Relaxed structures from a DFT study of these cases:
- an O vacancy with 2 N in place of 2 O beside it near the interface of amorphous Al2O3 on amorphous InGaZnO4
- an O vacancy near the interface of amorphous Al2O3 on amorphous InGaZnO4

They can include metastable forms and reference structures, such as a clean host or a free molecule. Learned potentials proposed many of the starting structures, and made any amorphous part.

A periodic cell (Al52Ga20In20N2O155Zn20, charge +2), relaxed in r2SCAN:
269
Lattice="11 0 0 0 11 0 0 0 25.6374" pbc="T T T"
O 7.582 9.493 0.256
O 0.274 9.933 0.256
Ga 8.271 3.733 0.355
In 2.571 3.966 0.528
O 5.7 7.182 0.647
Zn 6.937 0.256 0.708
Zn 3.563 0.548 0.712
Ga 5.699 5.31 1.1
O 8.981 5.307 1.097
In 3.584 7.525 1.091
O 1.399 7.733 1.14
In 9.418 9.105 1.098
O 5.901 3.24 1.205
In 10.953 6.155 1.182
O 3.846 5.396 1.349
O 9.067 2.638 1.639
O 3.369 9.815 1.614
O 3.12 2.22 1.652
Zn 10.967 2.898 1.669
O 0.419 0.982 1.777
Zn 1.491 9.663 1.828
O 0.932 4.467 2.187
O 5.835 0.298 2.371
O 9.664 7.527 2.547
O 8.815 10.588 2.537
Ga 5.827 2.123 2.602
O 6.43 5.565 2.879
Zn 8.477 5.791 2.957
Ga 10.39 0.313 3.133
O 4.371 7.711 3.089
Ga 2.89 2.035 3.441
Zn 8.868 2.855 3.545
O 0.424 9.727 3.475
In 4.346 9.894 3.486
O 1.109 6.725 3.682
O 7.169 2.087 3.875
O 4.63 2.713 3.914
Zn 5.033 4.714 3.996
Ga 1.364 4.886 3.956
Ga 10.783 7.974 3.954
O 2.995 0.39 4.197
Zn 2.925 7.136 4.247
In 7.443 10.936 4.222
O 9.391 4.539 4.256
In 6.109 7.339 4.288
O 1.686 3.019 4.368
O 10.118 1.462 4.54
O 6.087 9.4 4.494
O 3.242 5.21 4.571
Zn 1.651 10.188 4.949
O 7.991 6.905 5.028
O 3.019 8.85 5.101
Ga 5.766 2.428 5.513
Zn 0.105 2.941 5.603
O 6.216 4.238 5.564
O 8.811 10.12 5.61
O 10.734 8.146 5.748
O 0.85 4.899 5.863
O 6.634 0.92 6.016
In 8.359 4.996 5.978
O 5.129 6.814 6.125
In 2.788 4.019 6.304
O 4.157 2.36 6.591
In 8.738 8.256 6.617
In 9.834 0.551 6.674
Zn 0.339 6.534 6.691
O 0.943 10.79 6.654
In 3.965 8.304 6.889
Zn 2.751 0.905 6.971
O 9.692 2.677 7.021
O 1.507 2.541 7.135
Zn 5.739 5.384 7.315
O 4.243 10.381 7.281
O 9.481 6.295 7.378
O 1.846 7.65 7.513
Ga 0.886 9.259 7.705
In 6.431 10.815 7.723
O 7.461 4.503 7.826
O 7.037 8.786 7.808
O 3.993 4.525 8.026
O 8.433 0.46 8.302
O 10.158 9.053 8.319
Ga 4.344 2.633 8.544
In 8.06 2.621 8.546
O 6.036 1.92 8.674
In 0.225 3.088 8.692
O 3.287 1.121 9.018
Zn 8.634 5.536 9.034
O 4.182 8.298 9.057
Ga 3.883 10.22 9.148
O 10.952 1.098 9.265
O 1.958 9.739 9.251
O 5.85 6.044 9.376
Zn 2.253 7.66 9.493
O 9.523 3.875 9.644
In 6.306 8.074 9.627
Ga 4.296 5.211 9.781
Zn 1.615 0.528 9.945
O 1.684 3.998 9.918
Ga 10.005 8.078 9.871
O 5.641 10.385 9.888
O 0.463 7.017 10.134
O 8.392 7.183 10.094
In 9.383 0.229 10.252
O 4.327 3.435 10.399
Zn 6.042 1.321 10.551
O 7.964 1.725 10.597
O 3.186 6.355 10.753
O 9.908 9.447 11.125
Ga 2.703 3.069 11.248
In 0.836 5.364 11.283
O 2.089 1.384 11.586
In 9.087 2.953 11.848
Ga 4.067 7.622 11.811
O 5.838 8.218 11.814
O 3.328 9.358 11.851
O 8.061 4.758 12.029
Zn 8.182 6.608 11.982
O 0.003 3.549 12.121
O 5.213 1.134 12.23
Zn 5.118 10.239 12.252
O 10.043 0.857 12.415
O 2.431 4.229 12.704
Ga 0.813 1.16 12.884
Ga 9.905 9.238 12.97
O 8.429 8.111 13.13
O 0.295 5.725 13.296
O 0.578 8.347 13.303
Ga 2.216 9.263 13.303
O 5.467 3.875 13.453
Al 7.18 4.359 13.498
Zn 3.972 5.075 13.529
O 6.624 6.319 13.543
O 3.62 7.078 13.461
Ga 5.938 2.071 13.605
N 7.817 2.561 13.709
Al 0.806 4.041 13.689
Ga 6.618 8.23 13.741
O 1.444 10.79 13.936
O 6.165 10.016 14.007
O 0.938 2.366 14.189
Al 0.571 6.964 14.46
O 9.563 10.108 14.549
In 9.062 1.145 14.662
N 7.301 5.7 14.779
O 3.036 9.206 15.009
O 5.277 1.458 15.286
Al 3.64 7.514 15.32
O 5.633 7.651 15.427
O 4.061 5.685 15.478
O 1.937 6.78 15.508
O 10.171 7.276 15.461
O 0.799 4.371 15.555
Al 6.074 10.877 15.571
Al 1.871 10.426 15.697
O 3.015 3.369 15.832
Al 1.268 2.564 15.942
Al 5.741 5.779 15.916
Al 8.625 6.518 15.864
Al 9.793 9.005 15.924
Al 2.418 5.073 16.046
O 7.704 0.279 16.177
O 10.316 2.11 16.157
O 2.026 1.025 16.348
O 8.169 8.254 16.311
Al 4.535 2.719 16.389
O 0.388 9.647 16.416
O 5.684 4.085 16.679
O 8.75 4.994 16.8
O 5.46 9.792 16.813
Al 9.454 3.378 16.941
Al 6.502 8.271 16.952
O 3.841 7.694 17.305
O 7.837 2.726 17.36
O 6.634 6.339 17.424
Al 7.143 4.346 17.623
O 2.643 10.165 17.643
Al 7.777 1.034 17.783
O 2.414 5.254 17.817
O 4.203 1.916 17.922
Al 4.123 9.333 17.86
O 1.329 2.657 18.048
Al 2.514 1.071 18.143
Al 0.897 9.569 18.135
Al 2.7 6.888 18.381
O 10.045 3.437 18.608
O 1.306 7.906 18.567
O 6.389 0.475 18.681
O 9.287 0.773 18.705
Al 1.2 4.337 18.739
O 6.743 8.502 18.719
O 10.171 9.073 18.698
O 0.829 0.241 18.875
Al 10.815 1.813 18.868
O 0.026 5.647 18.906
Al 7.179 6.785 19.16
O 7.473 4.715 19.332
O 8.918 6.768 19.331
Al 10.661 7.389 19.311
Al 9.389 4.987 19.417
Al 5.038 1.492 19.49
O 4.506 9.328 19.636
Al 9.438 10.3 19.713
Al 6.33 9.954 19.832
O 3.255 0.871 19.898
O 3.433 6.716 19.975
O 5.922 6.365 20.345
O 1.908 4.241 20.396
O 5.942 2.789 20.455
O 7.942 10.215 20.544
O 0.433 1.946 20.552
Al 0.97 0.196 20.779
Al 6.114 4.606 20.827
Al 4.825 7.751 20.762
O 2.016 9.729 20.847
O 5.492 0.343 20.908
O 0.093 7.41 21.035
Al 3.716 10.444 20.985
O 9.775 4.667 21.082
Al 2.956 5.49 21.142
O 10.402 10.437 21.137
O 6.192 8.763 21.444
Al 1.329 3.013 21.566
O 4.372 4.564 21.676
Al 6.561 1.641 21.836
Al 1.635 8.168 21.81
Al 0.066 5.772 21.945
O 3.605 8.28 22.011
O 1.841 6.305 22.228
Al 7.564 9.611 22.168
O 8.226 2.336 22.274
O 7.158 4.865 22.323
O 2.713 2.439 22.541
Al 8.809 4.17 22.482
O 1.014 0.457 22.578
O 0.522 4.026 22.713
O 3.844 10.91 22.798
Al 10.584 10.254 22.921
O 6.958 0.1 23.019
Al 4.145 3.371 22.969
O 9.04 9.079 23.011
O 5.602 2.393 23.153
O 9.782 5.94 23.186
O 0.738 8.855 23.294
Al 2.473 0.848 23.363
O 4.999 6.453 23.568
Al 4.139 7.933 23.647
Al 6.551 5.779 23.735
Al 9.263 7.477 23.815
Al 5.333 10.838 23.776
Al 8.689 1.712 23.892
O 9.989 0.536 24.211
O 9.309 3.526 24.216
O 7.559 7.18 24.208
O 5.37 9.13 24.262
Al 0.087 3.958 24.386
O 4.067 3.491 24.727
O 2.827 8.08 24.777
O 2.146 0.551 25.02
Al 1.041 8.408 25.036
Al 5.717 2.655 25.052
O 6.684 4.611 25.102
O 7.498 1.953 25.202
O 1.001 5.172 25.245
Al 6.564 8.243 25.231
O 5.195 0.822 25.257
O 10.256 7.689 25.271
O 0.57 2.591 25.379
Al 0.439 0.762 25.544

A periodic cell (Al52Ga20In20N2O155Zn20, charge +4), relaxed in HSE06:
269
Lattice="11 0 0 0 11 0 0 0 25.6374" pbc="T T T"
O 0.252 9.931 0.246
Ga 8.305 3.744 0.286
O 7.559 9.472 0.263
In 2.598 3.969 0.474
O 5.661 7.194 0.608
Zn 6.936 0.243 0.718
Zn 3.54 0.581 0.683
Ga 5.697 5.323 1.046
O 8.981 5.327 1.045
In 9.398 9.106 1.041
In 10.941 6.157 1.127
In 3.571 7.507 1.097
O 5.859 3.261 1.179
O 1.401 7.733 1.162
O 3.847 5.385 1.353
O 9.093 2.693 1.619
Zn 0.001 2.94 1.615
O 0.406 1.002 1.735
O 3.084 2.24 1.674
O 3.29 9.937 1.718
Zn 1.427 9.677 1.819
O 0.891 4.542 2.217
O 5.811 0.341 2.424
O 9.616 7.566 2.525
O 8.729 10.641 2.454
Ga 5.774 2.173 2.574
O 6.389 5.645 2.847
Zn 8.428 5.84 2.858
Ga 10.292 0.383 3.021
O 4.286 7.768 3.093
Ga 2.85 2.1 3.453
Zn 8.829 2.956 3.487
O 0.317 9.788 3.451
In 4.235 9.962 3.54
O 1.026 6.798 3.825
O 7.123 2.192 3.851
O 4.595 2.778 3.902
Zn 4.956 4.78 3.894
Ga 10.677 8.043 3.949
Ga 1.327 4.958 3.97
In 7.312 10.971 4.108
O 9.326 4.635 4.239
Zn 2.857 7.213 4.267
In 6.01 7.41 4.277
O 2.923 0.532 4.436
O 10.085 1.539 4.45
O 1.669 3.103 4.381
O 5.951 9.467 4.541
O 3.206 5.284 4.588
O 7.878 7.02 5.024
Zn 1.473 10.203 4.952
O 2.928 8.954 5.115
Ga 5.826 2.551 5.437
O 6.176 4.381 5.527
O 8.676 10.13 5.467
Zn 0.128 2.995 5.608
O 10.629 8.268 5.761
O 6.602 0.991 5.947
O 0.853 4.939 5.935
In 8.27 5.127 5.902
O 5.062 6.973 6.164
In 2.8 4.103 6.317
In 9.707 0.609 6.389
Zn 2.901 0.991 6.49
In 8.615 8.329 6.55
O 4.248 2.479 6.591
Zn 0.295 6.629 6.615
O 0.726 10.844 6.629
In 3.869 8.452 6.891
O 1.633 2.496 7.102
O 9.821 2.632 7.059
Zn 5.714 5.484 7.277
O 9.421 6.424 7.3
O 4.13 10.58 7.311
O 1.738 7.796 7.533
Ga 0.767 9.382 7.724
In 6.373 10.936 7.662
O 7.495 4.522 7.777
O 7.043 8.94 7.841
O 4.01 4.598 8.021
O 8.431 0.541 8.114
Ga 4.437 2.7 8.495
In 8.131 2.664 8.504
O 10.118 9.233 8.582
O 6.118 1.957 8.658
In 0.359 2.963 8.664
Zn 8.722 5.571 8.912
O 4.096 8.463 9.027
O 1.92 9.889 9.224
Ga 3.826 10.431 9.168
O 5.844 6.178 9.328
O 3.343 1.356 9.424
Zn 2.244 7.813 9.485
O 9.653 3.911 9.568
In 6.192 8.21 9.574
O 10.833 1.313 9.834
Ga 4.359 5.245 9.77
O 5.624 10.494 9.824
O 1.887 3.848 9.898
In 9.268 10.995 9.917
Ga 10.011 8.079 10.025
O 8.432 7.138 10.075
Zn 1.447 0.405 10.204
O 0.516 7.073 10.211
O 4.57 3.503 10.355
Zn 6.119 1.378 10.584
O 8.078 1.627 10.602
O 3.184 6.347 10.747
Ga 2.984 2.649 10.96
In 1.115 5.369 11.12
O 9.806 9.491 11.273
In 9.456 2.913 11.555
O 5.729 8.346 11.696
O 1.986 1.27 11.794
Zn 7.906 6.402 11.756
Ga 4.02 7.645 11.831
O 3.184 9.319 11.889
O 0.319 3.646 12.021
O 8.162 4.448 12.064
O 5.004 1.145 12.151
Zn 5.092 10.225 12.287
O 3.192 3.462 12.833
O 9.911 1.267 12.95
O 6.286 6.146 13.008
O 8.324 7.795 13.124
Ga 9.736 8.966 13.058
Ga 0.758 1.157 13.15
O 1.271 5.511 13.339
O 0.521 8.165 13.261
Ga 2.075 9.238 13.324
Al 1.471 3.775 13.36
Al 7.093 4.621 13.411
Ga 4.656 2.241 13.542
O 3.69 7.048 13.496
Zn 4.366 5.184 13.592
Ga 6.52 7.964 13.7
O 5.698 3.696 13.779
O 6.081 9.829 13.984
O 1.334 10.713 14.081
O 1.013 2.49 14.371
Al 0.687 6.774 14.389
O 9.553 9.917 14.603
In 9.281 1.052 14.948
N 8.276 4.834 14.872
O 2.996 9.088 14.981
N 8.869 3.762 15.115
O 5.021 1.419 15.215
O 10.244 7.067 15.319
Al 3.479 7.397 15.289
O 3.987 5.64 15.521
O 5.971 7.354 15.463
Al 6.009 10.861 15.459
O 1.856 6.699 15.66
O 2.993 3.381 15.842
Al 1.962 10.321 15.822
Al 9.968 8.801 15.919
O 7.61 0.431 16.063
Al 8.835 6.334 16.101
Al 1.317 2.474 16.18
Al 2.301 5.009 16.228
O 2.183 0.941 16.369
O 10.491 1.871 16.441
O 0.62 4.223 16.373
Al 4.526 2.746 16.479
O 8.421 8.075 16.458
O 0.481 9.506 16.457
Al 5.34 5.931 16.558
O 5.566 9.66 16.714
Al 9.838 3.548 16.851
O 5.663 4.15 16.881
Al 6.736 8.234 16.955
O 8.017 2.769 17.349
O 4.036 7.465 17.315
O 8.951 5.111 17.35
O 6.733 6.317 17.569
O 2.768 9.991 17.594
Al 7.262 4.303 17.738
Al 7.826 1.089 17.777
Al 4.281 9.199 17.857
O 4.279 1.876 17.953
O 2.551 5.175 17.953
O 1.514 2.51 18.128
Al 2.613 0.988 18.204
Al 0.979 9.475 18.196
Al 2.77 6.805 18.499
O 10.286 3.413 18.635
O 1.42 7.851 18.635
O 6.448 0.442 18.653
O 9.325 0.692 18.671
Al 1.125 4.252 18.691
O 6.835 8.51 18.718
O 10.262 9.011 18.736
Al 10.884 1.716 18.783
O 0.927 0.144 18.852
O 0.092 5.683 18.939
Al 7.26 6.81 19.29
Al 9.443 4.987 19.359
Al 10.71 7.362 19.401
Al 5.1 1.422 19.517
O 7.503 4.647 19.452
O 8.966 6.784 19.505
O 4.581 9.239 19.631
Al 9.476 10.246 19.707
O 3.361 0.75 19.888
Al 6.391 9.925 19.852
O 3.514 6.676 20.063
O 1.883 4.214 20.39
O 5.975 6.34 20.396
O 0.474 1.849 20.513
O 5.968 2.727 20.477
O 7.993 10.195 20.56
Al 0.991 0.133 20.781
Al 6.17 4.557 20.837
O 2.038 9.678 20.845
O 5.571 0.274 20.918
Al 4.889 7.697 20.85
Al 3.753 10.331 21.012
O 9.816 4.646 21.057
O 0.143 7.392 21.102
O 10.432 10.375 21.133
Al 2.972 5.408 21.157
Al 1.319 2.963 21.522
O 6.265 8.728 21.457
O 4.409 4.505 21.68
Al 6.608 1.605 21.831
Al 1.669 8.132 21.837
Al 0.112 5.72 21.929
O 3.652 8.347 22.025
O 1.899 6.273 22.246
Al 7.616 9.601 22.183
O 8.251 2.317 22.265
O 7.188 4.825 22.343
Al 8.847 4.142 22.445
O 2.713 2.397 22.509
O 1.024 0.407 22.575
O 0.543 3.979 22.695
O 3.878 10.911 22.798
Al 4.161 3.292 22.934
Al 10.611 10.22 22.917
O 7.029 0.094 23.047
O 9.08 9.054 23.029
O 5.606 2.298 23.159
O 9.839 5.894 23.198
Al 2.483 0.818 23.338
O 0.777 8.837 23.312
O 5.048 6.514 23.505
Al 6.571 5.78 23.706
Al 4.165 7.976 23.663
Al 9.302 7.437 23.796
Al 5.371 10.883 23.767
Al 8.68 1.678 23.876
O 10.001 0.528 24.203
O 9.324 3.505 24.205
O 7.592 7.165 24.207
O 5.393 9.166 24.256
Al 0.097 3.958 24.354
O 4.081 3.466 24.693
O 2.858 8.095 24.814
O 2.142 0.541 24.998
Al 5.73 2.644 25.042
Al 1.056 8.412 25.041
O 6.681 4.625 25.093
O 7.508 1.965 25.204
O 1.022 5.149 25.245
Al 6.565 8.232 25.193
O 5.215 0.815 25.291
O 10.28 7.677 25.265
O 0.598 2.6 25.357
Al 0.433 0.771 25.499

A periodic cell (Al52Ga20In20N2O155Zn20, charge +3, net moment 1 μB), relaxed in HSE06:
269
Lattice="11 0 0 0 11 0 0 0 25.6374" pbc="T T T"
O 7.57 9.486 0.244
O 0.249 9.933 0.237
Ga 8.284 3.753 0.318
In 2.587 3.983 0.51
O 5.675 7.203 0.608
Zn 6.923 0.246 0.701
Zn 3.543 0.57 0.697
Ga 5.689 5.334 1.068
O 8.988 5.326 1.067
In 3.577 7.545 1.065
O 1.397 7.736 1.124
In 9.4 9.101 1.062
O 5.881 3.258 1.191
In 10.951 6.162 1.155
O 3.84 5.418 1.325
O 9.076 2.684 1.623
Zn 10.982 2.918 1.626
O 3.332 9.854 1.633
O 0.4 0.988 1.74
O 3.089 2.241 1.656
Zn 1.454 9.672 1.81
O 0.915 4.501 2.194
O 5.821 0.321 2.379
O 9.644 7.554 2.528
O 8.774 10.605 2.484
Ga 5.8 2.147 2.582
O 6.4 5.614 2.855
Zn 8.451 5.821 2.904
Ga 10.342 0.335 3.064
O 4.326 7.739 3.068
Ga 2.864 2.057 3.443
Zn 8.832 2.9 3.51
O 0.381 9.761 3.465
In 4.274 9.919 3.495
O 1.056 6.755 3.72
O 7.142 2.115 3.856
O 4.608 2.734 3.9
Ga 10.736 8.015 3.945
Zn 5 4.735 3.952
Ga 1.353 4.919 3.956
In 7.358 10.946 4.134
O 2.956 0.429 4.243
O 9.333 4.581 4.249
Zn 2.881 7.165 4.212
In 6.046 7.375 4.27
O 1.679 3.059 4.374
O 10.11 1.498 4.473
O 6.012 9.427 4.478
O 3.223 5.241 4.573
O 7.918 6.959 5.016
Zn 1.587 10.217 4.96
O 2.957 8.873 5.089
Ga 5.755 2.465 5.483
O 6.183 4.28 5.536
O 8.724 10.116 5.51
Zn 0.11 2.996 5.602
O 10.658 8.2 5.746
O 0.855 4.934 5.882
In 8.29 5.067 5.929
O 6.6 0.941 5.972
O 5.102 6.879 6.132
In 2.79 4.047 6.302
In 9.76 0.591 6.451
O 4.178 2.409 6.603
In 8.67 8.283 6.563
Zn 0.302 6.585 6.659
O 0.838 10.823 6.662
Zn 2.779 0.947 6.939
In 3.883 8.329 6.867
O 9.741 2.653 7.018
O 1.53 2.556 7.129
O 4.211 10.402 7.242
Zn 5.708 5.41 7.288
O 9.429 6.363 7.343
O 1.766 7.735 7.526
In 6.396 10.824 7.653
O 7.459 4.507 7.777
O 7.083 8.831 7.849
Ga 0.823 9.34 7.763
O 3.992 4.556 8.02
O 8.43 0.5 8.132
In 8.071 2.625 8.485
O 10.127 9.175 8.504
Ga 4.37 2.655 8.559
O 6.067 1.939 8.69
In 0.259 3.079 8.678
O 3.299 1.146 9.016
Zn 8.625 5.561 8.97
O 4.156 8.334 9.017
Ga 3.883 10.259 9.108
O 1.956 9.806 9.257
O 5.846 6.076 9.374
Zn 2.243 7.726 9.491
O 10.938 1.256 9.617
O 9.512 3.871 9.578
In 6.27 8.098 9.619
Ga 4.291 5.234 9.768
O 5.664 10.378 9.798
In 9.36 0.029 9.939
O 1.687 4.024 9.903
Zn 1.647 0.561 10.017
Ga 10.002 8.064 9.987
O 0.491 7.06 10.195
O 8.42 7.115 10.167
O 4.316 3.467 10.386
Zn 6.144 1.238 10.539
O 8.079 1.592 10.569
O 3.192 6.396 10.737
Ga 2.69 3.09 11.241
O 9.859 9.488 11.209
In 0.993 5.434 11.325
In 9.345 2.895 11.579
O 2.133 1.404 11.658
Ga 4.054 7.636 11.835
O 5.823 8.222 11.811
O 3.303 9.354 11.9
Zn 8.2 6.411 12.002
O 0.136 3.598 12.112
O 8.151 4.508 12.13
O 5.247 1.078 12.195
Zn 5.089 10.2 12.343
O 10.022 1.102 12.714
O 2.498 4.302 12.669
Ga 0.854 1.211 12.97
Ga 9.876 9.112 13.025
O 8.433 7.962 13.138
O 0.345 5.737 13.309
O 0.581 8.315 13.345
Ga 2.186 9.27 13.348
O 5.445 3.818 13.446
Al 7.161 4.257 13.535
O 6.655 6.215 13.523
O 3.665 7.076 13.484
Ga 5.742 2.008 13.646
Zn 4.014 5.096 13.553
Al 0.893 4.073 13.702
Ga 6.633 8.163 13.731
N 7.638 2.427 13.964
O 6.185 9.963 14.023
O 1.406 10.784 13.987
O 1.19 2.434 14.203
Al 0.596 6.933 14.515
O 9.54 10.002 14.575
In 9.139 1.052 14.694
N 7.296 5.637 14.764
O 3.045 9.207 15.024
O 5.215 1.391 15.335
Al 3.665 7.514 15.337
O 5.673 7.612 15.409
O 4.084 5.675 15.492
O 1.974 6.787 15.542
O 10.183 7.221 15.498
O 0.848 4.402 15.564
Al 6.1 10.833 15.584
Al 1.879 10.418 15.745
O 3.049 3.377 15.916
Al 5.757 5.744 15.934
Al 8.62 6.472 15.87
Al 1.322 2.587 15.969
Al 9.812 8.943 15.973
O 10.344 2.149 16.074
Al 2.453 5.08 16.084
O 7.72 0.251 16.186
O 8.183 8.2 16.33
O 2.025 1.021 16.39
O 0.397 9.622 16.442
Al 4.538 2.689 16.462
O 5.702 4.047 16.689
O 8.748 4.946 16.789
O 5.485 9.75 16.815
Al 9.46 3.34 16.945
Al 6.516 8.229 16.962
O 7.84 2.683 17.334
O 3.877 7.684 17.313
O 6.65 6.306 17.42
Al 7.162 4.305 17.631
O 2.656 10.142 17.653
Al 7.78 1.001 17.796
O 2.46 5.258 17.849
Al 4.148 9.324 17.87
O 4.195 1.889 17.98
O 1.319 2.663 18.066
Al 2.512 1.043 18.181
Al 0.912 9.544 18.163
Al 2.738 6.891 18.404
O 10.001 3.387 18.617
O 1.321 7.875 18.575
O 6.387 0.451 18.689
O 9.306 0.744 18.687
O 6.752 8.464 18.726
O 10.188 9.041 18.703
Al 1.257 4.335 18.76
O 0.838 0.232 18.88
Al 10.819 1.806 18.895
O 0.042 5.597 18.907
Al 7.196 6.749 19.161
O 7.477 4.684 19.334
O 8.936 6.723 19.301
Al 10.674 7.348 19.304
Al 9.402 4.948 19.417
Al 5.033 1.448 19.532
O 4.524 9.309 19.637
Al 9.456 10.278 19.707
Al 6.342 9.927 19.839
O 3.251 0.819 19.934
O 3.464 6.713 19.998
O 5.944 6.342 20.349
O 1.943 4.237 20.414
O 5.937 2.767 20.469
O 7.959 10.2 20.532
O 0.455 1.939 20.561
Al 0.989 0.186 20.78
Al 6.119 4.585 20.833
Al 4.86 7.734 20.773
O 1.994 9.695 20.827
O 5.512 0.314 20.927
O 0.09 7.382 21.026
Al 3.709 10.367 21.014
O 9.779 4.653 21.087
O 10.409 10.442 21.129
Al 2.979 5.491 21.163
O 6.221 8.751 21.439
Al 1.345 3.011 21.57
O 4.385 4.551 21.694
Al 6.572 1.631 21.834
Al 1.618 8.158 21.797
Al 0.073 5.761 21.942
O 3.627 8.342 21.988
O 1.856 6.321 22.224
Al 7.579 9.616 22.161
O 8.223 2.341 22.268
O 7.157 4.856 22.326
Al 8.806 4.168 22.48
O 1.023 0.434 22.573
O 2.713 2.431 22.552
O 0.543 4.039 22.705
O 3.846 10.911 22.804
Al 10.586 10.249 22.909
O 6.991 0.107 23.023
Al 4.154 3.344 22.965
O 9.049 9.077 23.002
O 5.595 2.35 23.159
O 9.791 5.934 23.182
O 0.73 8.844 23.281
Al 2.473 0.838 23.359
O 5.012 6.507 23.515
Al 4.144 7.982 23.629
Al 6.543 5.796 23.716
Al 9.271 7.473 23.799
Al 5.347 10.877 23.76
Al 8.674 1.703 23.878
O 9.985 0.539 24.189
O 9.312 3.528 24.202
O 7.564 7.186 24.19
O 5.378 9.165 24.243
Al 0.089 3.959 24.369
O 4.077 3.495 24.718
O 2.832 8.104 24.767
O 2.132 0.547 25.01
Al 1.037 8.415 25.021
Al 5.72 2.656 25.052
O 6.678 4.637 25.096
O 7.499 1.971 25.197
O 1.007 5.154 25.249
Al 6.556 8.25 25.194
O 5.199 0.827 25.266
O 10.258 7.687 25.257
O 0.565 2.588 25.35
Al 0.423 0.765 25.512
